Relaxed surfaces of LiMg3Pt4 (P4/mmm)

Miller indices refer to the conventional cell with roughly a = 5.9 Å, c = 3.5 Å. A slab's termination, or an adsorbate's site, needn't be the most stable one. Unless it was free, the lattice is the bulk crystal's, which may come from another functional.

A (201) slab (4 Li, 12 Mg and 16 Pt atoms), relaxed in RPBE:
32
Lattice="5.9418 0 0 0 9.289 0 0 0 21.216" pbc="T T F"
Li 0 2.741 7.026
Mg 2.971 2.84 7.067
Mg 2.971 7.394 7.118
Mg 0 7.457 7.134
Pt 1.519 0.445 7.305
Pt 4.423 0.445 7.305
Pt 1.413 5.105 7.303
Pt 4.529 5.105 7.303
Pt 1.45 3.141 9.386
Pt 4.492 3.141 9.386
Mg 0 0.831 9.516
Mg 2.971 0.874 9.542
Li 0 5.494 9.484
Mg 2.971 5.476 9.458
Pt 1.465 7.764 9.496
Pt 4.477 7.764 9.496
Mg 0 3.601 11.7
Mg 2.971 3.558 11.674
Pt 1.465 5.956 11.72
Pt 4.477 5.956 11.72
Li 0 8.227 11.732
Pt 1.45 1.291 11.83
Pt 4.492 1.291 11.83
Mg 2.971 8.245 11.758
Pt 1.519 3.987 13.911
Pt 4.423 3.987 13.911
Pt 1.413 8.615 13.913
Pt 4.529 8.615 13.913
Mg 2.971 1.591 14.149
Mg 0 6.264 14.082
Mg 2.971 6.327 14.098
Li 0 1.691 14.19

A (201) slab with CO added as an adsorbate (1 C, 8 Li, 24 Mg, 1 O and 32 Pt atoms), relaxed in RPBE with the first 32 atoms held:
66
Lattice="5.9418 9.289 0 -5.9418 9.289 0 0 0 21.216" pbc="T T F"
Li 0 2.741 5.776
Li 0 12.03 5.776
Mg -2.971 12.129 5.817
Mg 2.971 12.129 5.817
Mg -2.971 7.394 5.868
Mg 2.971 7.394 5.868
Mg 0 7.457 5.884
Mg 0 16.746 5.884
Pt -1.413 5.105 6.053
Pt 1.413 5.105 6.053
Pt -4.423 9.734 6.055
Pt -1.519 9.734 6.055
Pt 1.519 9.734 6.055
Pt 4.423 9.734 6.055
Pt -1.413 14.394 6.053
Pt 1.413 14.394 6.053
Pt -1.45 3.141 8.136
Pt 1.45 3.141 8.136
Pt -1.45 12.43 8.136
Pt 1.45 12.43 8.136
Mg -2.971 5.476 8.208
Li 0 5.494 8.234
Mg 2.971 5.476 8.208
Pt -4.477 7.764 8.246
Pt -1.465 7.764 8.246
Pt 1.465 7.764 8.246
Pt 4.477 7.764 8.246
Li 0 14.783 8.234
Mg 0 0.831 8.266
Mg 0 10.12 8.266
Mg -2.971 10.163 8.292
Mg 2.971 10.163 8.292
Mg -2.98 12.835 10.411
Mg 2.98 12.835 10.411
Mg 0 3.602 10.488
Pt -1.477 5.918 10.493
Pt 1.477 5.918 10.493
Mg -2.962 8.233 10.495
Li 0 8.217 10.464
Mg 2.962 8.233 10.495
Mg 0 12.893 10.476
Pt -1.464 15.24 10.474
Pt 1.464 15.24 10.474
Li 0 17.498 10.466
Pt -4.494 10.574 10.579
Pt -1.453 10.581 10.583
Pt 1.453 10.581 10.583
Pt 4.494 10.574 10.579
Pt -4.531 8.58 12.64
Pt 4.531 8.58 12.64
Pt -1.41 8.642 12.651
Pt 1.41 8.642 12.651
Pt -1.623 13.28 12.657
Pt 1.623 13.28 12.657
Mg 0 6.331 12.777
Mg 0 15.495 12.842
Li 0 1.56 12.911
Pt -1.466 3.964 12.853
Pt 1.466 3.964 12.853
Mg -2.96 6.35 12.867
Mg 2.96 6.35 12.867
Mg -2.988 10.856 12.911
Mg 2.988 10.856 12.911
Li 0 11.05 12.951
C 0 3.658 14.25
O 0 3.558 15.438

A (201) slab with CO added as an adsorbate (1 C, 8 Li, 24 Mg, 1 O and 32 Pt atoms), relaxed in RPBE with the first 32 atoms held:
66
Lattice="5.9418 9.289 0 -5.9418 9.289 0 0 0 21.216" pbc="T T F"
Li 0 2.741 5.776
Li 0 12.03 5.776
Mg -2.971 12.129 5.817
Mg 2.971 12.129 5.817
Mg -2.971 7.394 5.868
Mg 2.971 7.394 5.868
Mg 0 7.457 5.884
Mg 0 16.746 5.884
Pt -1.413 5.105 6.053
Pt 1.413 5.105 6.053
Pt -4.423 9.734 6.055
Pt -1.519 9.734 6.055
Pt 1.519 9.734 6.055
Pt 4.423 9.734 6.055
Pt -1.413 14.394 6.053
Pt 1.413 14.394 6.053
Pt -1.45 3.141 8.136
Pt 1.45 3.141 8.136
Pt -1.45 12.43 8.136
Pt 1.45 12.43 8.136
Mg -2.971 5.476 8.208
Li 0 5.494 8.234
Mg 2.971 5.476 8.208
Pt -4.477 7.764 8.246
Pt -1.465 7.764 8.246
Pt 1.465 7.764 8.246
Pt 4.477 7.764 8.246
Li 0 14.783 8.234
Mg 0 0.831 8.266
Mg 0 10.12 8.266
Mg -2.971 10.163 8.292
Mg 2.971 10.163 8.292
Mg -2.959 12.857 10.432
Mg 0.009 12.898 10.432
Mg 2.96 12.858 10.417
Mg -0.02 3.608 10.459
Pt -1.467 5.967 10.473
Li 0.009 8.215 10.476
Mg 2.958 8.233 10.499
Mg -2.971 8.259 10.503
Pt -1.46 15.256 10.478
Pt 1.458 15.266 10.47
Li -0.002 17.53 10.479
Pt 1.486 5.87 10.56
Pt -4.493 10.614 10.582
Pt -1.445 10.593 10.569
Pt 1.454 10.581 10.569
Pt 4.484 10.59 10.573
Pt -1.451 13.33 12.65
Pt -1.594 4.054 12.664
Pt -4.522 8.674 12.661
Pt -1.422 8.67 12.662
Pt 1.416 8.669 12.66
Pt 4.526 8.669 12.657
Pt 1.501 13.331 12.657
Mg -0.031 6.352 12.835
Mg 0.01 15.625 12.846
Li -0.025 1.72 12.905
Pt 1.491 4.093 12.861
Mg -2.988 6.391 12.865
Mg 2.997 6.404 12.877
Mg -2.943 10.927 12.853
Mg 2.96 10.93 12.897
Li 0.012 11.015 12.925
C 1.28 3.615 14.667
O 1.174 3.422 15.812
